Relaxed structures: P3121 IrGe4(0001) on P3221 SiO2(10-10)

3 cells of IrGe4(0001) on 4 of SiO2(10-10), with [01-10] along [0001]; the film is strained by +4.7% and +0.1% in the plane and −1.7% along its normal. The learned potential PET-MAD placed the film on the substrate, for up to three pairs of terminations. DFT then relaxed up to 6 Å on each side of the interface, with the rest of the substrate held and the rest of the film rigid, and the same atoms of each slab alone.

The strained slab of P3121 IrGe4(0001) alone (60 Ge and 15 Ir atoms), relaxed in r2SCAN+rVV10:
75
Lattice="0 10.7655 0 -9.748 -5.3827 0 0 0 25.6" pbc="T T F"
Ge -1.916 2.243 6.695
Ge -8.424 2.172 6.751
Ge -3.939 3.623 6.905
Ge -0.177 9.541 6.987
Ge -5.37 7.54 7.273
Ir -2.29 -0.129 7.379
Ir -5.653 5.155 7.377
Ir -8.856 -0.193 7.472
Ge -8.016 5.672 7.746
Ge -4.173 1.28 7.949
Ge -0.829 6.753 8.024
Ge -7.552 -2.186 8.161
Ge -3.515 -1.936 8.501
Ge -6.811 3.267 8.513
Ge -0.522 3.397 8.508
Ge -4.577 5.778 9.443
Ge -7.826 0.456 9.53
Ge -1.339 0.457 9.492
Ir -8.835 -3.753 9.738
Ir -2.371 6.956 9.802
Ir -5.603 1.511 9.87
Ge -5.224 -0.942 10.128
Ge -8.412 4.536 10.207
Ge -2.02 4.53 10.186
Ge -7.895 -1.711 10.932
Ge -4.648 3.619 10.852
Ge -1.414 9.038 10.864
Ge -3.272 1.21 11.007
Ge -6.512 6.577 10.968
Ge -0.034 6.607 11.007
Ge -6.776 1.929 12.025
Ge -0.272 1.931 11.954
Ge -3.555 7.306 11.965
Ir -5.727 -2.115 12.288
Ir -8.976 3.267 12.288
Ir -2.478 3.267 12.288
Ge -3.552 -0.73 12.681
Ge -6.801 4.653 12.681
Ge -0.303 4.653 12.681
Ge -7.967 -2.577 13.572
Ge -6.526 -0.058 13.59
Ge -4.717 2.806 13.572
Ge -3.277 5.324 13.59
Ge -1.468 8.189 13.572
Ge -0.027 10.707 13.59
Ge -8.619 2.128 14.549
Ge -2.121 2.128 14.549
Ge -5.37 7.511 14.549
Ir -8.758 -0.431 14.823
Ir -2.26 -0.431 14.823
Ir -5.509 4.951 14.823
Ge -4.59 0.554 15.201
Ge -7.84 5.936 15.201
Ge -1.341 5.936 15.201
Ge -7.269 -2.113 16.142
Ge -4.02 3.269 16.142
Ge -0.77 8.652 16.142
Ge -6.932 3.233 16.183
Ge -0.433 3.233 16.183
Ge -3.683 8.616 16.183
Ge -7.724 0.517 16.994
Ge -1.225 0.517 16.994
Ge -4.475 5.899 16.994
Ir -8.688 -3.885 17.25
Ir -5.438 1.498 17.25
Ir -2.189 6.881 17.25
Ge -5.253 -0.943 17.866
Ge -8.503 4.439 17.866
Ge -2.004 4.439 17.866
Ge -3.283 0.63 18.689
Ge -6.532 6.012 18.689
Ge -0.033 6.012 18.689
Ge -7.449 -2.263 18.821
Ge -4.2 3.12 18.821
Ge -0.951 8.502 18.821
